Relaxed structures from a DFT study of Zn on Ga's site at the Ga core of the 30° Shockley partial in GaAs (F-43m)

They can include metastable forms and reference structures, such as a clean host or a free molecule. Learned potentials proposed many of the starting structures, and made any amorphous part.

The defect in the dipole's cell (As288Ga287Zn, net moment 0.6 μB), relaxed in r2SCAN:
576
Lattice="21.4436 -19.6645 0.9696 20.3312 19.6645 -0.8532 0 0 16.0337" pbc="T T T"
As 12.494 9.415 -0.365
Ga 28.724 10.221 -0.285
As 17.196 6.136 -0.186
As 24.152 6.12 -0.153
Ga 19.516 6.944 -0.154
Ga 26.46 6.933 -0.204
As 19.488 9.397 -0.168
As 26.427 9.386 -0.21
Ga 14.827 10.231 -0.237
Ga 21.804 10.208 -0.161
As 14.848 12.689 -0.211
Ga 24.114 13.477 -0.153
As 21.915 2.85 -0.072
Ga 17.261 3.684 -0.119
Ga 24.221 3.667 -0.097
As 21.804 12.663 -0.126
Ga 17.177 13.497 -0.138
As 24.138 15.932 -0.078
Ga 22.028 0.397 0.045
As 17.241 15.953 -0.05
Ga 19.57 16.775 -0.024
As 12.969 -0.455 0.142
Ga 15.214 0.416 0.053
Ga 26.862 -2.865 0.233
Ga 12.987 -2.916 0.288
As 31.643 -3.58 0.368
Ga 10.73 -6.306 0.471
Ga 31.605 -6.038 0.479
As 10.757 -3.896 0.476
As 8.392 -7.009 0.596
Ga 6.1 -2.9 0.719
Zn 33.975 -2.812 0.847
As 6.14 -0.425 0.859
Ga 3.902 0.444 0.966
As 41.221 -0.424 1.1
Ga 38.925 0.403 1.165
As 4.22 2.887 1.204
As 34.178 -0.392 1.327
Ga 6.581 3.691 1.266
As 6.637 6.148 1.368
Ga 34.49 3.745 1.512
As 34.529 6.19 1.544
Ga 8.983 6.938 1.555
Ga 11.329 10.275 1.61
As 11.427 2.812 1.681
As 32.191 2.998 1.682
As 13.689 6.136 1.718
Ga 29.91 6.992 1.676
As 29.892 9.433 1.696
As 9.582 -0.621 1.764
Ga 13.743 3.68 1.796
As 27.624 6.13 1.792
Ga 16.017 6.951 1.802
As 15.999 9.407 1.779
As 22.962 9.389 1.839
Ga 18.324 10.218 1.833
Ga 25.271 10.2 1.803
As 25.263 12.652 1.833
As 18.434 2.858 1.909
As 25.385 2.852 1.911
Ga 20.747 3.671 1.919
Ga 27.685 3.673 1.851
As 20.68 6.124 1.859
Ga 22.994 6.935 1.851
As 18.337 12.675 1.868
Ga 20.656 13.489 1.889
As 23.221 -0.421 2.047
As 30.062 -0.412 1.955
Ga 25.525 0.397 2.008
As 20.708 15.946 1.972
Ga 23.023 16.775 1.955
As 16.277 -0.414 2.113
Ga 11.765 0.399 2.075
Ga 18.576 0.409 2.069
As 18.728 -16.793 2.214
Ga 21.037 -15.959 2.177
As 21.042 -3.685 2.19
Ga 16.409 -2.867 2.217
Ga 23.356 -2.873 2.19
As 21.106 -13.503 2.254
Ga 16.499 -12.668 2.317
Ga 23.426 -12.684 2.262
As 16.503 -10.218 2.339
As 23.449 -10.227 2.29
Ga 18.812 -9.405 2.293
Ga 25.774 -9.413 2.331
As 18.789 -6.951 2.275
As 25.766 -6.957 2.305
Ga 21.102 -6.138 2.257
As 14.116 -3.703 2.307
As 28.047 -3.678 2.283
Ga 30.378 -2.838 2.285
Ga 14.156 -6.158 2.354
Ga 28.093 -6.134 2.371
Ga 9.556 -3.009 2.408
Ga 32.199 0.651 2.371
As 30.451 -10.252 2.479
Ga 11.877 -9.443 2.47
As 11.862 -6.999 2.497
As 32.796 -6.916 2.517
Ga 7.234 -6.202 2.614
As 7.251 -3.756 2.668
Ga 7.494 0.417 2.746
Ga 35.139 -6.111 2.756
As 35.189 -3.666 2.821
Ga 37.522 -2.903 2.944
As 2.832 -0.424 2.975
Ga 0.547 0.42 3.036
As 37.787 -0.441 3.156
Ga 35.503 0.381 3.249
As 7.796 2.83 3.258
As 35.621 2.868 3.475
Ga 10.17 3.592 3.607
As 10.164 6.076 3.592
Ga 33.38 6.988 3.567
As 12.494 9.413 3.642
Ga 31.087 3.843 3.697
As 31.052 6.26 3.686
Ga 12.492 6.94 3.696
Ga 28.737 10.221 3.72
As 14.927 2.857 3.844
As 28.845 2.855 3.844
As 17.19 6.128 3.823
Ga 26.467 6.944 3.801
As 19.49 9.396 3.839
As 26.433 9.397 3.797
Ga 14.827 10.225 3.773
Ga 21.807 10.21 3.847
As 14.847 12.685 3.799
As 21.919 2.853 3.933
Ga 17.254 3.674 3.893
Ga 24.223 3.668 3.908
As 24.161 6.123 3.853
Ga 19.512 6.94 3.855
As 21.817 12.668 3.88
Ga 17.176 13.492 3.877
Ga 24.13 13.487 3.854
As 24.182 15.947 3.927
Ga 22.063 0.401 4.042
Ga 28.924 0.371 3.974
As 17.243 15.948 3.975
Ga 19.564 16.774 3.994
As 19.767 -0.417 4.063
As 26.632 -0.425 4.056
Ga 15.056 0.412 4.087
As 22.184 -16.782 4.175
Ga 17.579 -15.959 4.235
Ga 24.512 -15.95 4.184
As 17.577 -3.689 4.218
As 24.528 -3.692 4.22
Ga 19.879 -2.869 4.185
As 12.732 -0.434 4.198
As 17.643 -13.5 4.305
As 24.585 -13.496 4.269
Ga 19.952 -12.681 4.267
Ga 26.917 -12.681 4.331
As 19.966 -10.224 4.295
As 26.952 -10.221 4.349
Ga 22.283 -9.409 4.291
As 15.327 -6.963 4.343
As 22.265 -6.955 4.271
Ga 17.631 -6.141 4.281
Ga 24.587 -6.145 4.293
Ga 12.94 -2.883 4.3
Ga 26.848 -2.87 4.25
As 13.05 -10.24 4.443
Ga 15.35 -9.412 4.355
As 29.301 -6.929 4.402
As 31.669 -3.578 4.382
Ga 29.287 -9.4 4.455
Ga 10.671 -6.143 4.488
Ga 31.635 -6.057 4.486
As 10.637 -3.662 4.5
As 8.384 -6.994 4.604
Ga 6.169 -2.901 4.72
Ga 34.067 -2.858 4.833
As 6.416 -0.437 4.816
Ga 4.089 0.419 4.937
Ga 32.258 0.645 4.858
As 41.154 -0.424 5.131
Ga 38.863 0.414 5.204
As 4.248 2.875 5.202
As 34.383 -0.435 5.282
Ga 6.596 3.681 5.259
As 6.647 6.142 5.364
Ga 34.511 3.755 5.493
As 32.231 2.97 5.647
As 34.536 6.196 5.554
Ga 8.987 6.936 5.556
Ga 11.33 10.263 5.62
As 11.385 2.788 5.713
As 13.677 6.117 5.731
Ga 29.905 7.002 5.716
As 29.89 9.44 5.717
Ga 13.723 3.654 5.814
Ga 27.675 3.678 5.83
As 27.619 6.135 5.8
Ga 16.009 6.937 5.811
As 15.998 9.395 5.786
As 22.961 9.386 5.847
Ga 18.325 10.209 5.84
Ga 25.27 10.195 5.812
As 25.258 12.646 5.847
As 30.246 -0.355 5.949
As 18.439 2.858 5.914
As 25.378 2.852 5.92
Ga 20.751 3.671 5.926
As 20.683 6.123 5.865
Ga 22.995 6.933 5.856
As 18.344 12.666 5.873
Ga 20.663 13.486 5.892
Ga 23.036 16.781 5.95
Ga 18.594 0.408 6.04
Ga 25.488 0.398 6.046
As 20.723 15.944 5.973
As 16.302 -0.419 6.06
As 23.194 -0.423 6.075
As 18.717 -16.786 6.227
Ga 21.031 -15.954 6.189
As 21.038 -3.686 6.205
Ga 16.41 -2.872 6.21
Ga 23.351 -2.874 6.204
As 21.103 -13.498 6.264
Ga 16.505 -12.666 6.324
Ga 23.422 -12.675 6.272
As 23.451 -10.219 6.298
Ga 18.813 -9.403 6.305
Ga 25.779 -9.404 6.342
As 18.787 -6.951 6.29
As 25.777 -6.946 6.312
Ga 14.16 -6.162 6.348
Ga 21.1 -6.139 6.27
As 14.118 -3.708 6.285
As 28.079 -3.659 6.284
Ga 30.411 -2.791 6.304
Ga 11.625 0.387 6.272
As 16.505 -10.216 6.352
Ga 11.877 -9.445 6.446
As 11.864 -7.003 6.439
Ga 28.108 -6.12 6.379
As 30.452 -10.254 6.486
As 32.791 -6.928 6.537
Ga 7.228 -6.214 6.633
Ga 9.523 -3.008 6.625
As 7.226 -3.774 6.714
Ga 35.133 -6.145 6.769
As 35.177 -3.685 6.881
As 2.873 -0.416 6.914
Ga 7.35 0.438 6.946
Ga 37.526 -2.881 6.954
Ga 0.582 0.422 6.994
As 37.706 -0.418 7.206
As 9.516 -0.614 7.255
Ga 35.404 0.437 7.342
As 7.758 2.856 7.287
As 35.6 2.898 7.49
Ga 10.148 3.609 7.629
As 10.155 6.087 7.603
Ga 33.372 6.993 7.575
Ga 31.089 3.723 7.682
As 31.071 6.178 7.684
Ga 12.489 6.939 7.705
As 12.494 9.411 7.652
Ga 28.723 10.221 7.733
As 28.817 2.879 7.843
As 17.197 6.132 7.83
Ga 26.459 6.933 7.813
As 19.49 9.395 7.849
As 26.427 9.385 7.807
Ga 14.83 10.217 7.779
As 14.856 12.677 7.805
Ga 29.005 0.432 7.914
As 14.948 2.854 7.851
As 21.914 2.851 7.944
Ga 17.262 3.682 7.897
Ga 24.221 3.668 7.919
As 24.152 6.12 7.864
Ga 19.517 6.941 7.863
Ga 21.806 10.206 7.856
As 21.807 12.662 7.89
Ga 17.187 13.488 7.879
Ga 24.116 13.477 7.864
As 24.142 15.932 7.939
As 26.701 -0.413 8.033
As 17.255 15.945 7.969
Ga 19.583 16.777 7.995
As 19.724 -0.415 8.081
Ga 15.214 0.416 8.069
Ga 22.027 0.398 8.061
As 22.193 -16.782 8.175
Ga 24.521 -15.953 8.182
As 17.559 -3.684 8.228
As 24.542 -3.684 8.224
Ga 19.864 -2.867 8.194
As 12.969 -0.455 8.158
Ga 17.577 -15.961 8.251
As 17.639 -13.502 8.316
As 24.588 -13.498 8.269
Ga 19.95 -12.682 8.278
Ga 26.923 -12.691 8.333
As 19.969 -10.225 8.304
Ga 22.286 -9.408 8.3
As 22.272 -6.953 8.279
Ga 17.618 -6.139 8.291
Ga 24.594 -6.139 8.3
Ga 12.987 -2.917 8.305
Ga 26.866 -2.862 8.251
As 26.952 -10.228 8.356
Ga 15.337 -9.412 8.364
As 15.312 -6.959 8.354
As 29.296 -6.934 8.414
As 31.642 -3.585 8.407
As 13.029 -10.221 8.452
Ga 29.286 -9.407 8.464
Ga 10.729 -6.306 8.489
Ga 31.628 -6.066 8.506
As 10.757 -3.896 8.493
As 8.392 -7.009 8.613
Ga 6.103 -2.9 8.736
Ga 34.001 -2.814 8.875
As 6.141 -0.425 8.876
Ga 3.902 0.445 8.984
As 41.224 -0.423 9.117
Ga 38.931 0.409 9.183
As 4.22 2.887 9.221
As 34.167 -0.372 9.312
Ga 6.581 3.69 9.283
As 6.637 6.147 9.385
Ga 34.489 3.741 9.53
As 34.527 6.185 9.561
Ga 8.982 6.935 9.572
Ga 11.33 10.259 9.631
As 11.427 2.811 9.698
As 32.192 2.986 9.699
As 13.689 6.133 9.736
Ga 29.91 6.991 9.694
As 29.892 9.432 9.714
As 9.582 -0.621 9.781
Ga 13.743 3.678 9.813
As 27.623 6.13 9.809
Ga 16.018 6.945 9.818
As 16.003 9.4 9.795
Ga 18.326 10.214 9.85
Ga 25.271 10.2 9.82
As 18.433 2.858 9.927
As 25.384 2.852 9.928
Ga 20.747 3.671 9.937
Ga 27.683 3.672 9.869
As 20.68 6.124 9.877
Ga 22.993 6.935 9.869
As 22.962 9.388 9.857
As 18.342 12.67 9.886
As 25.264 12.652 9.85
Ga 20.66 13.487 9.905
As 30.044 -0.416 9.974
Ga 25.522 0.398 10.026
As 20.715 15.944 9.99
Ga 23.028 16.775 9.972
As 16.277 -0.414 10.13
As 23.219 -0.421 10.064
Ga 11.765 0.398 10.092
Ga 18.576 0.409 10.086
As 18.729 -16.79 10.232
Ga 21.04 -15.958 10.195
As 21.04 -3.685 10.205
Ga 16.408 -2.867 10.234
Ga 23.354 -2.873 10.205
As 21.106 -13.502 10.271
Ga 16.498 -12.672 10.334
Ga 23.426 -12.683 10.279
As 23.45 -10.227 10.307
Ga 18.811 -9.406 10.31
Ga 25.775 -9.413 10.348
As 18.788 -6.953 10.291
As 25.768 -6.957 10.321
Ga 21.101 -6.139 10.273
As 14.115 -3.703 10.324
As 28.053 -3.68 10.298
Ga 30.381 -2.83 10.343
As 16.502 -10.221 10.356
Ga 14.155 -6.158 10.371
Ga 28.095 -6.136 10.393
Ga 9.557 -3.009 10.425
Ga 32.172 0.644 10.408
As 30.45 -10.255 10.498
Ga 11.876 -9.442 10.488
As 11.861 -6.999 10.514
As 32.794 -6.932 10.548
Ga 7.234 -6.201 10.632
As 7.252 -3.756 10.686
Ga 35.137 -6.15 10.768
Ga 7.494 0.417 10.763
As 35.189 -3.692 10.855
Ga 37.544 -2.896 10.952
As 2.832 -0.424 10.992
Ga 0.546 0.42 11.056
As 37.79 -0.44 11.17
Ga 35.503 0.356 11.287
As 7.796 2.83 11.275
As 35.616 2.85 11.487
Ga 10.169 3.591 11.624
As 10.163 6.075 11.609
Ga 33.379 6.985 11.584
Ga 31.086 3.836 11.714
As 31.052 6.254 11.702
Ga 12.492 6.936 11.714
As 12.493 9.409 11.663
Ga 28.737 10.222 11.737
As 17.189 6.128 11.841
Ga 26.466 6.945 11.818
As 26.433 9.397 11.814
Ga 14.828 10.219 11.785
As 14.849 12.675 11.813
As 14.926 2.857 11.861
As 28.842 2.852 11.862
Ga 17.253 3.674 11.911
Ga 24.223 3.668 11.926
As 24.16 6.123 11.87
Ga 19.512 6.94 11.873
As 19.489 9.396 11.858
Ga 21.807 10.21 11.865
As 21.817 12.668 11.898
Ga 17.176 13.49 11.89
Ga 24.13 13.487 11.872
As 24.182 15.947 11.945
Ga 28.917 0.369 12.002
As 21.918 2.853 11.95
As 17.239 15.945 11.989
Ga 19.561 16.772 12.006
As 19.767 -0.417 12.08
As 26.627 -0.427 12.073
Ga 15.056 0.412 12.104
Ga 22.063 0.401 12.059
As 22.183 -16.783 12.193
Ga 24.511 -15.951 12.202
As 17.576 -3.689 12.234
As 24.524 -3.694 12.232
Ga 19.879 -2.869 12.201
As 12.732 -0.434 12.215
Ga 17.576 -15.968 12.254
As 17.639 -13.507 12.322
As 24.584 -13.497 12.286
Ga 19.948 -12.685 12.284
Ga 26.916 -12.682 12.348
As 19.964 -10.227 12.311
Ga 22.281 -9.411 12.307
As 22.263 -6.957 12.287
Ga 17.631 -6.142 12.297
Ga 24.585 -6.147 12.31
Ga 12.94 -2.883 12.317
Ga 26.843 -2.873 12.265
As 26.95 -10.222 12.367
Ga 15.349 -9.414 12.372
As 15.327 -6.964 12.359
As 29.299 -6.932 12.423
As 31.66 -3.583 12.42
As 13.05 -10.243 12.459
Ga 29.285 -9.403 12.475
Ga 10.671 -6.142 12.506
Ga 31.633 -6.063 12.518
As 10.637 -3.662 12.517
As 8.384 -6.994 12.621
Ga 6.17 -2.901 12.738
As 6.416 -0.437 12.834
Ga 34.057 -2.87 12.885
Ga 32.254 0.629 12.895
Ga 4.089 0.418 12.955
As 41.15 -0.426 13.148
Ga 38.856 0.408 13.235
As 4.248 2.874 13.219
As 34.381 -0.445 13.318
Ga 6.596 3.68 13.276
As 6.646 6.14 13.381
Ga 34.509 3.745 13.509
As 34.534 6.188 13.569
Ga 8.986 6.936 13.573
Ga 11.327 10.269 13.638
As 11.385 2.789 13.73
As 32.228 2.961 13.664
As 13.676 6.118 13.749
Ga 29.904 7.002 13.73
As 29.89 9.44 13.733
Ga 13.723 3.655 13.831
Ga 27.675 3.678 13.848
As 27.618 6.135 13.817
Ga 16.008 6.941 13.829
As 15.996 9.399 13.805
Ga 25.27 10.196 13.83
As 18.439 2.858 13.932
As 25.377 2.851 13.937
Ga 20.751 3.671 13.943
As 20.682 6.124 13.883
Ga 22.995 6.934 13.874
As 22.96 9.387 13.865
Ga 18.322 10.212 13.858
As 25.257 12.646 13.864
As 18.34 12.669 13.892
Ga 20.659 13.487 13.909
As 30.238 -0.374 13.967
As 20.717 15.944 13.989
Ga 23.031 16.78 13.966
As 16.302 -0.419 14.077
As 23.194 -0.424 14.092
Ga 18.594 0.409 14.058
Ga 25.488 0.396 14.066
As 18.714 -16.79 14.246
Ga 21.028 -15.957 14.207
As 21.038 -3.687 14.221
Ga 16.41 -2.872 14.227
Ga 23.351 -2.875 14.22
As 21.1 -13.501 14.281
Ga 16.503 -12.669 14.341
Ga 23.42 -12.677 14.289
As 23.448 -10.222 14.315
Ga 18.812 -9.405 14.321
As 18.786 -6.952 14.306
As 25.771 -6.951 14.328
Ga 21.099 -6.14 14.286
As 14.118 -3.708 14.302
As 28.06 -3.665 14.294
Ga 11.625 0.388 14.288
As 16.504 -10.218 14.369
Ga 25.775 -9.408 14.359
Ga 14.161 -6.162 14.364
Ga 28.1 -6.124 14.399
Ga 30.394 -2.817 14.356
As 30.451 -10.256 14.504
Ga 11.877 -9.446 14.462
As 11.865 -7.004 14.455
As 32.792 -6.926 14.561
Ga 9.523 -3.007 14.642
Ga 7.228 -6.214 14.65
As 7.226 -3.773 14.731
Ga 35.136 -6.125 14.773
As 35.158 -3.693 14.912
As 2.871 -0.417 14.931
Ga 37.49 -2.898 14.961
Ga 0.579 0.419 15.011
Ga 7.35 0.438 14.963
As 37.69 -0.428 15.226
As 9.516 -0.613 15.271
As 7.758 2.857 15.304
Ga 35.387 0.435 15.402
As 35.601 2.901 15.507
Ga 10.148 3.61 15.646
As 10.155 6.088 15.62
Ga 33.373 6.991 15.591
Ga 31.088 3.725 15.698
As 31.071 6.179 15.699
Ga 12.488 6.944 15.723
Ga 29.012 0.431 15.936
As 14.948 2.855 15.868
As 28.817 2.878 15.859
As 19.724 -0.415 16.098
As 26.705 -0.414 16.051
As 22.191 -16.785 16.192
Ga 24.519 -15.955 16.199
As 17.56 -3.684 16.245
As 24.538 -3.685 16.241
Ga 19.866 -2.867 16.211
Ga 17.575 -15.959 16.269
As 17.64 -13.5 16.334
As 24.586 -13.501 16.286
Ga 19.949 -12.681 16.295
Ga 26.92 -12.694 16.35
As 19.969 -10.225 16.32
Ga 22.285 -9.408 16.317
As 22.27 -6.953 16.296
Ga 17.619 -6.139 16.308
Ga 24.592 -6.14 16.317
As 26.948 -10.233 16.372
Ga 15.338 -9.412 16.381
As 15.312 -6.959 16.371
As 29.288 -6.943 16.429
As 13.029 -10.222 16.468
Ga 29.279 -9.41 16.481
